Relaxed structures from a DFT study of Si on Ga's site at the perfect basal screw dislocation in GaN (P63mc)

They can include metastable forms and reference structures, such as a clean host or a free molecule. Learned potentials proposed many of the starting structures, and made any amorphous part.

The defect in the dipole's cell (Ga287N288Si, charge +1), relaxed in r2SCAN:
576
Lattice="16.6421 -15.5336 1.5917 16.5744 15.5336 -1.592 0 0 12.7345" pbc="T T T"
N 23.259 7.444 -0.688
Ga 10.359 8.084 -0.627
N 12.21 7.448 -0.475
Ga 21.427 8.095 -0.517
N 21.432 10.044 -0.495
Ga 12.203 10.674 -0.487
N 21.428 4.879 -0.405
Ga 12.214 5.497 -0.416
N 17.579 7.507 -0.404
Si 15.898 8.091 -0.399
N 15.9 9.875 -0.402
Ga 17.744 10.66 -0.397
N 15.904 4.848 -0.312
Ga 17.72 5.501 -0.319
N 17.721 12.601 -0.323
Ga 15.896 13.269 -0.296
N 12.206 2.272 -0.181
Ga 21.405 2.925 -0.246
N 17.725 2.276 -0.136
Ga 15.892 2.894 -0.144
N 15.928 -0.314 0.137
Ga 17.759 0.325 0.113
N 21.446 -0.316 0.203
Ga 12.24 0.319 0.181
N 3.858 2.272 0.208
Ga 29.744 2.913 0.196
N 17.769 -2.9 0.324
Ga 15.929 -2.268 0.299
Ga 23.254 0.35 0.276
N 12.245 -2.917 0.39
Ga 21.463 -2.27 0.419
N 10.429 -0.321 0.376
N 26.002 2.247 0.351
Ga 10.412 -2.268 0.532
N 23.3 -2.893 0.629
Ga 7.607 2.903 0.561
N 7.615 4.853 0.611
Ga 26.053 5.49 0.628
N 10.403 -5.498 0.653
Ga 23.309 -4.848 0.655
N 27.015 -5.501 0.94
Ga 6.702 -4.847 0.938
Ga 24.199 8.086 0.881
N 6.688 -2.894 0.964
Ga 24.22 2.903 1.032
N 24.22 4.853 0.982
Ga 9.442 5.488 0.965
N 9.437 7.442 0.951
Ga 27.019 -2.266 1.061
N 15.055 7.504 1.058
N 20.467 7.462 1.076
Ga 13.136 8.095 1.103
N 13.141 10.033 1.107
Ga 20.507 10.681 1.112
N 28.855 -2.921 1.204
Ga 4.854 -2.27 1.175
N 27.04 -0.325 1.215
N 9.392 2.25 1.245
N 13.16 4.877 1.197
Ga 20.5 5.51 1.185
Ga 18.642 8.102 1.188
N 18.657 10.04 1.187
Ga 14.97 10.656 1.2
Ga 6.643 0.35 1.318
N 18.655 4.887 1.268
Ga 14.992 5.497 1.25
N 14.981 12.597 1.269
Ga 18.656 13.263 1.277
N 4.836 -0.321 1.392
Ga 28.851 0.315 1.413
N 20.466 2.28 1.385
Ga 13.137 2.915 1.401
Ga 18.645 2.922 1.432
N 32.536 -0.324 1.458
Ga 1.148 0.33 1.483
N 14.967 2.273 1.463
N 15.003 -13.266 1.726
N 18.686 -0.313 1.731
Ga 14.999 0.319 1.712
Ga 20.511 0.34 1.746
Ga 18.678 -12.611 1.753
N 13.175 -0.321 1.787
N 28.814 2.258 1.778
Ga 4.792 2.926 1.84
N 18.698 -10.662 1.912
Ga 15.016 -10.03 1.921
N 15.008 -2.906 1.907
Ga 18.693 -2.266 1.908
Ga 26.988 2.907 1.945
N 13.181 -10.675 1.987
Ga 20.534 -10.02 1.999
N 15.008 -8.08 1.993
Ga 18.695 -7.437 2.009
N 18.699 -5.487 1.999
Ga 15.009 -4.858 1.993
N 20.531 -2.9 2.011
Ga 13.169 -2.272 1.955
N 24.298 -0.312 2.02
Ga 9.444 0.318 1.96
N 6.588 2.242 2.025
N 20.536 -8.072 2.095
Ga 13.168 -7.446 2.06
N 13.171 -5.497 2.075
Ga 20.539 -4.854 2.072
N 9.46 -8.091 2.233
N 9.461 -2.905 2.165
Ga 24.248 -2.256 2.232
N 26.996 4.85 2.18
Ga 6.663 5.489 2.193
Ga 24.236 -7.448 2.302
N 24.245 -5.494 2.269
Ga 9.472 -4.856 2.257
N 7.631 -5.494 2.507
Ga 26.079 -4.856 2.52
Ga 7.639 -2.256 2.546
N 23.255 7.443 2.491
N 26.074 -2.907 2.611
N 10.395 4.853 2.595
Ga 23.271 5.488 2.583
Ga 10.375 8.082 2.552
N 12.238 7.452 2.693
Ga 21.42 8.09 2.662
N 21.429 10.041 2.686
Ga 12.208 10.671 2.7
N 3.917 -2.904 2.765
Ga 29.781 -2.276 2.821
N 7.686 -0.312 2.758
Ga 26.055 0.32 2.817
N 23.198 2.243 2.751
Ga 10.376 2.906 2.834
N 21.425 4.879 2.775
Ga 12.222 5.498 2.768
N 17.736 7.456 2.777
Ga 15.915 8.099 2.778
N 15.901 10.037 2.78
Ga 17.742 10.686 2.793
Ga 21.404 2.925 2.937
N 15.901 4.882 2.861
Ga 17.743 5.505 2.865
N 17.734 12.627 2.862
Ga 15.896 13.262 2.886
N 2.075 -0.323 3.046
N 29.788 -0.331 2.989
Ga 3.9 0.339 3.032
N 12.205 2.267 2.999
N 17.722 2.283 3.046
Ga 15.89 2.917 3.037
Ga 31.608 0.324 3.068
N 17.756 -13.261 3.322
Ga 15.926 -12.616 3.332
N 15.928 -0.315 3.321
Ga 17.756 0.329 3.296
N 21.447 -0.318 3.386
Ga 12.239 0.317 3.364
N 3.859 2.273 3.392
Ga 29.744 2.913 3.379
N 15.938 -10.669 3.5
Ga 17.774 -10.024 3.51
N 17.769 -2.901 3.508
Ga 15.93 -2.268 3.483
Ga 23.254 0.35 3.46
N 26.001 2.247 3.534
N 21.464 -10.658 3.592
Ga 12.254 -10.033 3.603
N 17.772 -8.074 3.593
Ga 15.931 -7.441 3.584
N 15.934 -5.491 3.587
Ga 17.773 -4.853 3.582
N 12.245 -2.917 3.573
Ga 21.463 -2.271 3.602
N 10.429 -0.323 3.56
N 12.238 -8.083 3.659
Ga 21.466 -7.441 3.702
N 21.472 -5.489 3.68
Ga 12.243 -4.865 3.672
Ga 10.412 -2.269 3.715
Ga 7.608 2.903 3.745
Ga 10.397 -7.45 3.81
N 10.402 -5.499 3.836
Ga 23.309 -4.848 3.839
N 23.3 -2.893 3.813
N 7.617 4.854 3.794
Ga 26.051 5.49 3.812
N 23.306 -8.09 3.872
N 27.019 -5.501 4.122
Ga 6.699 -4.849 4.121
N 6.687 -2.895 4.147
Ga 9.445 5.488 4.148
N 9.445 7.443 4.131
Ga 24.196 8.085 4.064
Ga 27.022 -2.267 4.244
Ga 24.219 2.903 4.215
N 24.218 4.853 4.165
N 20.496 7.46 4.272
Ga 13.137 8.091 4.308
N 13.14 10.035 4.294
Ga 20.506 10.68 4.297
N 28.858 -2.92 4.387
Ga 4.853 -2.27 4.358
N 27.04 -0.325 4.399
N 9.393 2.249 4.427
N 13.148 4.861 4.382
Ga 14.979 5.501 4.448
Ga 20.503 5.511 4.371
N 14.979 7.455 4.355
Ga 18.664 8.096 4.367
N 18.662 10.043 4.371
Ga 14.973 10.677 4.38
Ga 6.643 0.351 4.502
N 18.663 4.873 4.458
N 14.976 12.621 4.462
Ga 18.66 13.27 4.463
N 4.836 -0.321 4.575
N 32.535 -0.325 4.639
Ga 28.85 0.317 4.596
N 14.969 2.277 4.644
N 20.469 2.276 4.569
Ga 13.133 2.91 4.584
Ga 18.648 2.919 4.618
Ga 1.147 0.327 4.665
N 15.002 -13.265 4.909
Ga 18.679 -12.611 4.937
N 18.686 -0.312 4.913
Ga 15 0.322 4.894
Ga 20.511 0.338 4.93
N 13.175 -0.32 4.971
N 28.813 2.261 4.961
Ga 4.793 2.927 5.024
N 18.698 -10.662 5.096
Ga 15.015 -10.029 5.105
N 15.008 -2.907 5.09
Ga 13.17 -2.272 5.138
Ga 18.693 -2.266 5.091
Ga 9.444 0.318 5.143
Ga 26.987 2.908 5.128
N 13.18 -10.674 5.17
Ga 20.535 -10.02 5.183
N 15.008 -8.079 5.176
Ga 13.167 -7.446 5.244
Ga 18.696 -7.437 5.192
N 18.699 -5.487 5.183
Ga 15.009 -4.858 5.177
N 20.531 -2.9 5.195
N 24.298 -0.312 5.203
N 6.589 2.243 5.208
N 20.537 -8.072 5.279
N 13.171 -5.497 5.258
Ga 20.539 -4.854 5.256
N 9.46 -2.906 5.348
N 9.458 -8.091 5.415
Ga 9.47 -4.857 5.441
Ga 24.25 -2.256 5.415
N 26.995 4.851 5.363
Ga 6.665 5.49 5.376
Ga 24.242 -7.449 5.484
N 24.247 -5.494 5.452
N 7.63 -5.494 5.69
Ga 26.081 -4.857 5.702
Ga 7.639 -2.256 5.729
N 23.265 7.443 5.68
Ga 10.369 8.084 5.742
N 26.075 -2.908 5.794
N 10.39 4.851 5.781
Ga 23.273 5.489 5.768
N 3.92 -2.903 5.949
N 7.686 -0.312 5.941
N 23.199 2.242 5.935
N 12.216 7.45 5.893
Ga 21.433 8.091 5.85
N 21.433 10.043 5.872
Ga 12.209 10.671 5.88
Ga 29.779 -2.27 6.007
Ga 26.055 0.32 6
Ga 10.376 2.906 6.018
N 21.428 4.877 5.961
Ga 12.218 5.497 5.951
Ga 17.741 5.506 6.045
N 17.734 7.457 5.96
Ga 15.899 8.09 5.969
N 15.899 10.037 5.966
Ga 17.739 10.682 5.971
N 17.734 12.629 6.045
Ga 21.405 2.924 6.121
N 15.903 4.87 6.054
Ga 15.897 13.268 6.071
N 2.076 -0.317 6.231
N 29.785 -0.325 6.173
Ga 3.901 0.341 6.216
N 12.204 2.264 6.185
N 17.723 2.278 6.231
Ga 15.892 2.915 6.222
Ga 31.608 0.323 6.25
N 17.756 -13.262 6.505
Ga 15.926 -12.617 6.516
N 15.927 -0.314 6.504
Ga 12.239 0.316 6.547
Ga 17.757 0.327 6.48
N 21.448 -0.318 6.57
Ga 23.255 0.35 6.643
N 3.86 2.275 6.575
Ga 29.744 2.913 6.563
N 15.938 -10.669 6.683
Ga 17.774 -10.024 6.694
N 17.769 -2.9 6.691
Ga 15.929 -2.267 6.666
N 10.428 -0.324 6.744
N 26.002 2.248 6.718
N 21.465 -10.657 6.775
Ga 12.253 -10.033 6.786
N 12.237 -8.083 6.843
N 17.772 -8.074 6.777
Ga 15.931 -7.441 6.768
N 15.934 -5.491 6.77
Ga 17.773 -4.852 6.766
N 12.244 -2.916 6.757
Ga 21.464 -2.271 6.786
Ga 21.469 -7.441 6.885
N 21.473 -5.488 6.864
Ga 12.243 -4.865 6.856
Ga 10.411 -2.269 6.899
Ga 7.608 2.904 6.929
Ga 10.396 -7.45 6.994
N 10.402 -5.498 7.02
Ga 23.311 -4.849 7.022
N 23.301 -2.894 6.996
N 7.615 4.854 6.979
Ga 26.052 5.49 6.996
N 23.31 -8.09 7.055
N 27.016 -5.5 7.308
Ga 6.701 -4.848 7.305
N 6.688 -2.894 7.331
Ga 9.444 5.489 7.332
N 9.442 7.443 7.322
Ga 24.199 8.085 7.251
Ga 27.021 -2.267 7.429
Ga 24.219 2.903 7.399
N 24.219 4.854 7.351
Ga 4.854 -2.27 7.542
N 20.496 7.46 7.458
Ga 13.136 8.09 7.494
Ga 18.663 8.096 7.54
N 13.14 10.034 7.478
Ga 20.506 10.681 7.48
N 28.856 -2.919 7.572
N 27.039 -0.325 7.583
N 9.393 2.25 7.613
N 13.148 4.861 7.567
N 18.662 4.873 7.644
Ga 14.979 5.5 7.633
Ga 20.502 5.511 7.554
N 14.979 7.455 7.583
N 18.662 10.043 7.554
Ga 14.973 10.677 7.556
N 14.976 12.621 7.649
Ga 18.66 13.27 7.644
Ga 6.643 0.35 7.686
N 4.836 -0.32 7.759
N 32.536 -0.32 7.825
Ga 1.148 0.33 7.849
Ga 28.849 0.319 7.78
N 14.97 2.278 7.831
N 20.47 2.277 7.753
Ga 13.134 2.911 7.766
Ga 18.648 2.919 7.8
N 15.002 -13.265 8.092
Ga 18.679 -12.611 8.12
N 18.685 -0.311 8.098
Ga 15 0.323 8.078
Ga 20.511 0.339 8.113
N 28.814 2.261 8.145
N 13.175 -0.319 8.155
Ga 4.793 2.927 8.207
N 18.698 -10.662 8.279
Ga 15.015 -10.03 8.288
N 15.008 -2.906 8.274
Ga 13.17 -2.271 8.322
Ga 18.693 -2.265 8.275
Ga 9.443 0.318 8.327
Ga 26.987 2.908 8.312
N 13.18 -10.675 8.354
Ga 20.535 -10.02 8.366
N 15.008 -8.08 8.36
Ga 13.167 -7.447 8.427
Ga 18.696 -7.438 8.375
N 13.17 -5.497 8.442
N 18.699 -5.487 8.366
Ga 15.009 -4.858 8.36
Ga 20.539 -4.853 8.439
N 20.531 -2.9 8.378
N 24.297 -0.312 8.388
N 6.589 2.243 8.392
N 20.537 -8.072 8.461
N 9.461 -2.906 8.533
N 26.996 4.851 8.547
N 9.46 -8.091 8.602
N 24.246 -5.494 8.637
Ga 9.471 -4.857 8.625
Ga 24.25 -2.256 8.599
Ga 6.663 5.489 8.56
Ga 24.24 -7.448 8.67
N 7.631 -5.494 8.876
Ga 26.081 -4.857 8.886
Ga 7.639 -2.256 8.913
N 23.258 7.444 8.867
Ga 10.373 8.082 8.93
N 26.075 -2.908 8.98
N 10.393 4.853 8.966
Ga 23.271 5.489 8.953
Ga 21.424 8.091 9.038
N 3.92 -2.903 9.133
N 7.686 -0.312 9.126
N 23.199 2.244 9.119
N 21.425 4.88 9.148
Ga 12.221 5.497 9.134
N 12.234 7.451 9.093
N 17.735 7.456 9.144
N 21.43 10.042 9.058
Ga 12.209 10.67 9.061
Ga 17.742 10.686 9.149
Ga 29.779 -2.27 9.19
Ga 26.055 0.32 9.184
Ga 10.376 2.907 9.202
N 15.899 4.884 9.249
Ga 17.742 5.506 9.225
Ga 15.914 8.099 9.16
N 15.901 10.037 9.153
N 17.734 12.627 9.228
Ga 21.404 2.926 9.305
Ga 15.896 13.26 9.257
N 2.075 -0.317 9.416
N 29.785 -0.325 9.357
Ga 3.901 0.34 9.4
Ga 31.608 0.321 9.435
N 12.206 2.269 9.371
N 17.723 2.285 9.418
Ga 15.891 2.918 9.408
N 17.757 -13.26 9.689
Ga 15.926 -12.618 9.699
N 15.929 -0.314 9.687
Ga 12.239 0.318 9.732
Ga 17.757 0.331 9.664
Ga 29.744 2.912 9.747
Ga 15.93 -2.268 9.849
N 21.447 -0.317 9.755
Ga 23.254 0.35 9.827
N 3.86 2.274 9.759
N 15.938 -10.669 9.867
Ga 17.774 -10.024 9.877
Ga 17.773 -4.853 9.949
N 12.245 -2.916 9.94
N 17.769 -2.901 9.874
N 10.429 -0.322 9.927
N 26.002 2.247 9.902
N 21.464 -10.657 9.959
Ga 12.254 -10.034 9.97
N 12.239 -8.083 10.027
N 17.772 -8.075 9.96
Ga 15.931 -7.441 9.951
N 15.934 -5.491 9.954
N 21.471 -5.488 10.047
Ga 12.243 -4.865 10.039
Ga 21.463 -2.27 9.97
Ga 21.466 -7.441 10.068
Ga 10.412 -2.268 10.082
Ga 7.607 2.903 10.112
N 23.306 -8.09 10.239
Ga 10.398 -7.45 10.178
N 10.403 -5.498 10.204
Ga 23.309 -4.848 10.206
N 23.3 -2.893 10.18
N 7.614 4.853 10.162
Ga 26.053 5.49 10.18
Ga 24.2 8.086 10.434
N 27.018 -5.502 10.493
Ga 6.7 -4.848 10.489
N 6.687 -2.894 10.516
N 24.22 4.853 10.534
Ga 9.441 5.488 10.515
N 9.436 7.442 10.502
Ga 27.022 -2.268 10.613
Ga 24.22 2.903 10.582
Ga 4.853 -2.27 10.726
Ga 20.501 5.512 10.742
N 20.471 7.463 10.654
Ga 13.136 8.093 10.695
Ga 18.642 8.103 10.719
N 13.142 10.03 10.665
N 18.657 10.042 10.738
Ga 14.972 10.655 10.737
Ga 20.507 10.681 10.664
N 28.859 -2.922 10.757
N 27.04 -0.326 10.767
N 9.392 2.249 10.795
N 13.159 4.877 10.753
N 18.654 4.892 10.837
Ga 14.992 5.495 10.836
N 14.983 12.593 10.842
Ga 18.656 13.262 10.83
N 4.835 -0.321 10.943
Ga 6.643 0.35 10.87
N 20.466 2.281 10.937
N 15.056 7.503 10.88
N 32.534 -0.328 11.012
Ga 1.147 0.325 11.035
Ga 28.85 0.316 10.965
N 14.967 2.273 11.011
Ga 13.137 2.914 10.951
Ga 18.646 2.925 10.988
N 15.003 -13.267 11.277
Ga 18.679 -12.612 11.304
N 13.174 -0.32 11.339
N 18.686 -0.313 11.28
Ga 14.998 0.318 11.26
Ga 20.51 0.341 11.297
N 28.814 2.259 11.33
Ga 4.792 2.926 11.391
N 13.181 -10.675 11.538
N 18.698 -10.662 11.463
Ga 15.016 -10.03 11.472
Ga 20.534 -10.021 11.55
N 15.009 -8.08 11.543
N 18.699 -5.487 11.55
Ga 15.009 -4.857 11.544
N 15.008 -2.906 11.457
Ga 13.169 -2.272 11.506
Ga 18.693 -2.266 11.458
Ga 9.443 0.318 11.51
Ga 26.988 2.907 11.495
N 20.536 -8.072 11.646
Ga 13.168 -7.446 11.611
Ga 18.695 -7.438 11.559
N 13.171 -5.497 11.626
Ga 20.539 -4.853 11.623
N 20.531 -2.9 11.562
N 24.297 -0.312 11.571
N 6.588 2.242 11.576
N 9.461 -2.905 11.716
N 26.996 4.85 11.731
Ga 6.662 5.489 11.743
N 9.461 -8.091 11.784
N 24.245 -5.493 11.82
Ga 9.472 -4.856 11.808
Ga 24.249 -2.256 11.782
Ga 24.236 -7.448 11.852
N 7.631 -5.493 12.059
Ga 26.079 -4.856 12.069
Ga 7.64 -2.256 12.096
N 10.391 4.851 12.148
Ga 23.273 5.489 12.135
N 26.074 -2.908 12.162
N 3.917 -2.905 12.318
N 7.686 -0.312 12.309
N 23.199 2.243 12.303
Ga 29.782 -2.278 12.375
Ga 26.055 0.32 12.367
Ga 10.374 2.905 12.385
N 29.788 -0.332 12.54
N 2.074 -0.325 12.603
Ga 3.899 0.338 12.584
Ga 31.608 0.324 12.618
N 17.757 -13.264 12.874
Ga 15.926 -12.618 12.883
N 15.939 -10.67 13.05
N 21.464 -10.657 13.143
Ga 17.774 -10.024 13.061
N 17.772 -8.074 13.144
Ga 15.931 -7.441 13.135
N 15.934 -5.49 13.137
Ga 17.773 -4.852 13.133
Ga 12.254 -10.034 13.153
N 12.239 -8.083 13.21
N 21.471 -5.489 13.231
Ga 12.244 -4.865 13.223
Ga 21.466 -7.441 13.252
N 23.306 -8.09 13.423
Ga 10.398 -7.45 13.362
